Relaxed structures: Fm-3m Al(100) on Cmmm Ta5B6(010)

5 cells of Al(100) on 4 of Ta5B6(010), with [031] along [100]; the film is strained by +4.3% and −0.1% in the plane and −1.9% along its normal. The learned potential PET-MAD placed the film on the substrate, for up to three pairs of terminations. DFT then relaxed up to 6 Å on each side of the interface, with the rest of the substrate held and the rest of the film rigid, and the same atoms of each slab alone.

The strained slab of Fm-3m Al(100) alone (Al30), relaxed in r2SCAN+rVV10:
30
Lattice="6.28 0 0 0 6.5629 0 0 0 23.04" pbc="T T F"
Al 5.951 0.653 6.55
Al 4.694 3.279 6.55
Al 0.927 4.591 6.549
Al 3.439 5.904 6.549
Al 2.181 1.966 6.55
Al 4.065 1.311 8.548
Al 0.297 2.623 8.549
Al 2.81 3.936 8.548
Al 5.321 5.248 8.547
Al 1.553 6.561 8.548
Al 5.949 0.657 10.523
Al 2.182 1.969 10.523
Al 4.694 3.281 10.522
Al 0.927 4.593 10.523
Al 3.438 5.907 10.522
Al 1.554 0.002 12.514
Al 4.066 1.315 12.514
Al 0.298 2.627 12.514
Al 2.81 3.94 12.514
Al 5.322 5.252 12.514
Al 5.949 0.656 14.493
Al 2.181 1.968 14.493
Al 4.693 3.281 14.493
Al 0.925 4.593 14.493
Al 3.437 5.906 14.493
Al 4.065 1.312 16.491
Al 0.297 2.624 16.491
Al 2.809 3.937 16.491
Al 5.321 5.249 16.491
Al 1.553 6.562 16.491

The interface (Al30B48Ta40), relaxed in r2SCAN+rVV10:
118
Lattice="6.28 0 0 0 6.5629 0 0 0 46.08" pbc="T T F"
B 0.005 3.28 6.636
B 3.145 3.28 6.636
B 0.005 6.561 6.636
B 3.145 6.561 6.636
Ta 1.575 1.639 7.016
Ta 4.715 1.639 7.016
Ta 1.575 4.921 7.016
Ta 4.715 4.921 7.016
Ta 0.002 3.281 8.913
Ta 3.142 3.281 8.913
Ta 0.002 6.562 8.913
Ta 3.142 6.562 8.913
B 1.571 1.64 9.572
B 4.711 1.64 9.572
B 1.571 4.921 9.572
B 4.711 4.921 9.572
B 0 1.64 10.582
B 3.14 1.64 10.582
B 0 4.921 10.582
B 3.14 4.921 10.582
Ta 1.57 0 11.461
Ta 4.71 0 11.461
Ta 1.57 3.281 11.461
Ta 4.71 3.281 11.461
B 0 1.641 12.356
B 3.14 1.641 12.356
B 0 4.922 12.356
B 3.14 4.922 12.356
B 1.57 1.641 13.329
B 4.71 1.641 13.329
B 1.57 4.922 13.329
B 4.71 4.922 13.329
Ta 0 0 14.047
Ta 3.14 0 14.047
Ta 0 3.281 14.047
Ta 3.14 3.281 14.047
Ta 1.57 1.641 15.852
Ta 4.71 1.641 15.852
Ta 1.57 4.922 15.852
Ta 4.71 4.922 15.852
B 0 0 16.582
B 3.14 0 16.582
B 0 3.281 16.582
B 3.14 3.281 16.582
B 1.57 0 17.641
B 4.71 0 17.641
B 1.57 3.281 17.641
B 4.71 3.281 17.641
Ta 0 1.641 18.37
Ta 3.14 1.641 18.37
Ta 0 4.922 18.37
Ta 3.14 4.922 18.37
Ta 1.57 0 20.175
Ta 4.71 0 20.175
Ta 1.57 3.281 20.175
Ta 4.71 3.281 20.175
B 0 1.641 20.893
B 3.14 1.641 20.893
B 0 4.922 20.893
B 3.14 4.922 20.893
B 1.57 1.641 21.866
B 4.71 1.641 21.866
B 1.57 4.922 21.866
B 4.71 4.922 21.866
Ta 0.001 0 22.752
Ta 3.139 0.001 22.752
Ta 0.001 3.281 22.752
Ta 3.139 3.282 22.752
B 4.71 4.922 23.648
B 1.57 1.641 23.662
B 4.71 1.641 23.654
B 1.57 4.922 23.659
B 0.001 4.922 24.644
B 3.139 4.923 24.644
B 0 1.639 24.667
B 3.14 1.643 24.667
Ta 4.709 0.001 25.331
Ta 4.711 3.281 25.331
Ta 1.571 0.01 25.358
Ta 1.569 3.272 25.358
Ta 0.011 4.932 27.14
Ta 3.129 4.913 27.141
Ta 3.152 1.641 27.225
Ta 6.268 1.641 27.225
B 4.729 3.291 27.7
B 4.692 6.554 27.7
B 1.578 3.289 27.834
B 1.563 6.556 27.834
Al 3.401 3.477 29.392
Al 6.178 3.627 29.408
Al 3.243 6.219 29.409
Al 6.021 6.368 29.39
Al 1.569 1.642 29.54
Al 4.71 4.93 31.526
Al 3.484 1.05 31.622
Al 5.935 2.248 31.626
Al 2.105 3.611 31.649
Al 1.034 6.25 31.651
Al 5.343 0.304 33.543
Al 1.57 1.649 33.538
Al 4.076 2.995 33.543
Al 0.28 4.265 33.537
Al 2.861 5.596 33.536
Al 3.454 0.993 35.497
Al 5.966 2.306 35.497
Al 2.198 3.618 35.497
Al 4.71 4.931 35.497
Al 0.942 6.244 35.497
Al 5.336 0.334 37.475
Al 1.568 1.647 37.475
Al 4.08 2.959 37.475
Al 0.312 4.272 37.475
Al 2.824 5.585 37.475
Al 3.453 0.99 39.474
Al 5.965 2.303 39.474
Al 2.196 3.615 39.474
Al 4.708 4.928 39.474
Al 0.941 6.24 39.474

The interface (Al30B48Ta40), relaxed in r2SCAN+rVV10:
118
Lattice="6.28 0 0 0 6.5629 0 0 0 48" pbc="T T F"
B 1.571 1.64 7.458
B 4.712 1.64 7.458
B 1.571 4.921 7.458
B 4.712 4.921 7.458
Ta 3.139 3.278 8.199
Ta 6.279 3.278 8.199
Ta 3.139 6.559 8.199
Ta 6.279 6.559 8.199
B 1.568 1.637 9.173
B 4.708 1.637 9.173
B 1.568 4.919 9.173
B 4.708 4.919 9.173
B 3.137 1.639 10.128
B 6.277 1.639 10.128
B 3.137 4.921 10.128
B 6.277 4.921 10.128
Ta 1.569 3.28 10.852
Ta 4.709 3.28 10.852
Ta 1.569 6.561 10.852
Ta 4.709 6.561 10.852
Ta 0 1.641 12.664
Ta 3.14 1.641 12.664
Ta 0 4.922 12.664
Ta 3.14 4.922 12.664
B 1.57 0 13.393
B 4.71 0 13.393
B 1.57 3.281 13.393
B 4.71 3.281 13.393
B 0 0 14.452
B 3.14 0 14.452
B 0 3.281 14.452
B 3.14 3.281 14.452
Ta 1.57 1.641 15.182
Ta 4.71 1.641 15.182
Ta 1.57 4.922 15.182
Ta 4.71 4.922 15.182
Ta 0 0 16.986
Ta 3.14 0 16.986
Ta 0 3.281 16.986
Ta 3.14 3.281 16.986
B 1.57 1.641 17.705
B 4.71 1.641 17.705
B 1.57 4.922 17.705
B 4.71 4.922 17.705
B 0 1.641 18.678
B 3.14 1.641 18.678
B 0 4.922 18.678
B 3.14 4.922 18.678
Ta 1.57 0 19.573
Ta 4.71 0 19.573
Ta 1.57 3.281 19.573
Ta 4.71 3.281 19.573
B 0 1.641 20.468
B 3.14 1.641 20.468
B 0 4.922 20.468
B 3.14 4.922 20.468
B 1.57 1.641 21.441
B 4.71 1.641 21.441
B 1.57 4.922 21.441
B 4.71 4.922 21.441
Ta 0 0 22.159
Ta 3.14 0 22.159
Ta 0 3.281 22.159
Ta 3.14 3.281 22.159
Ta 1.572 1.636 23.972
Ta 4.706 1.637 23.971
Ta 1.572 4.917 23.961
Ta 4.706 4.919 23.96
B 6.279 0 24.686
B 3.139 3.274 24.709
B 6.279 3.271 24.686
B 3.139 6.56 24.708
B 1.57 3.272 25.793
B 4.705 3.274 25.791
B 1.572 6.559 25.793
B 4.706 6.561 25.79
Ta 6.278 4.913 26.438
Ta 3.138 1.635 26.524
Ta 6.279 1.635 26.482
Ta 3.138 4.914 26.493
Ta 1.557 3.296 28.345
Ta 4.736 3.277 28.339
Ta 4.718 6.532 28.329
Ta 1.541 6.55 28.335
B 0 4.927 28.71
B 0.002 1.62 28.853
B 3.136 4.914 28.884
B 3.134 1.632 29.02
Al 4.949 1.47 30.566
Al 1.346 1.757 30.607
Al 3.319 3.54 30.605
Al 3.013 6.245 30.609
Al 6.253 4.436 30.721
Al 0.671 0.005 32.579
Al 3.195 1.455 32.708
Al 1.88 4.025 32.742
Al 4.452 5.293 32.697
Al 5.729 2.664 32.778
Al 5.086 0.696 34.624
Al 1.304 1.997 34.638
Al 3.811 3.363 34.648
Al 2.554 5.979 34.607
Al 0.04 4.665 34.691
Al 0.677 0.057 36.593
Al 3.189 1.369 36.593
Al 5.701 2.682 36.593
Al 1.933 3.995 36.593
Al 4.445 5.307 36.593
Al 5.071 0.711 38.571
Al 1.303 2.023 38.571
Al 3.815 3.336 38.571
Al 0.047 4.648 38.571
Al 2.559 5.961 38.571
Al 0.675 0.054 40.569
Al 3.187 1.366 40.569
Al 5.699 2.679 40.569
Al 1.931 3.992 40.569
Al 4.443 5.304 40.569
